Relaxed crystal structures

MgPd2Cd2 (I4/mmm), relaxed in PBEsol:
{"group": "I4/mmm", "cell": {"a": 3.126, "c": 17.301}, "sites": [["Mg", "2a", 0, 0, 0], ["Cd", "4e", 0, 0, 0.1896], ["Pd", "4e", 0, 0, 0.4092]]}

Y2MgPd2 (P4/mbm), relaxed in PBEsol:
{"group": "P4/mbm", "cell": {"a": 7.548, "c": 3.791}, "sites": [["Y", "4h", 0.1685, 0.6685, 0.5], ["Pd", "4g", 0.3683, 0.8683, 0], ["Mg", "2a", 0, 0, 0]]}

Sr2CaPd2 (R-3), relaxed in r2SCAN:
{"group": "R-3", "cell": {"a": 9.259, "c": 17.765}, "sites": [["Ca", "3a", 0, 0, 0], ["Ca", "6c", 0, 0, 0.1975], ["Sr", "18f", 0.0829, 0.4016, 0.0729], ["Pd", "18f", 0.3107, 0.2447, 0.1025]]}

SrPd2Al2 (I4/mmm), relaxed in PBEsol:
{"group": "I4/mmm", "cell": {"a": 4.424, "c": 10.243}, "sites": [["Sr", "2a", 0, 0, 0], ["Pd", "4d", 0, 0.5, 0.25], ["Al", "4e", 0, 0, 0.3628]]}

SrPd2Ga2 (I4/mmm), relaxed in PBEsol:
{"group": "I4/mmm", "cell": {"a": 4.345, "c": 10.373}, "sites": [["Sr", "2a", 0, 0, 0], ["Pd", "4d", 0, 0.5, 0.25], ["Ga", "4e", 0, 0, 0.3709]]}

BaPd2Al2 (I4/mmm), relaxed in PBEsol:
{"group": "I4/mmm", "cell": {"a": 4.479, "c": 10.723}, "sites": [["Ba", "2a", 0, 0, 0], ["Pd", "4d", 0, 0.5, 0.25], ["Al", "4e", 0, 0, 0.3537]]}
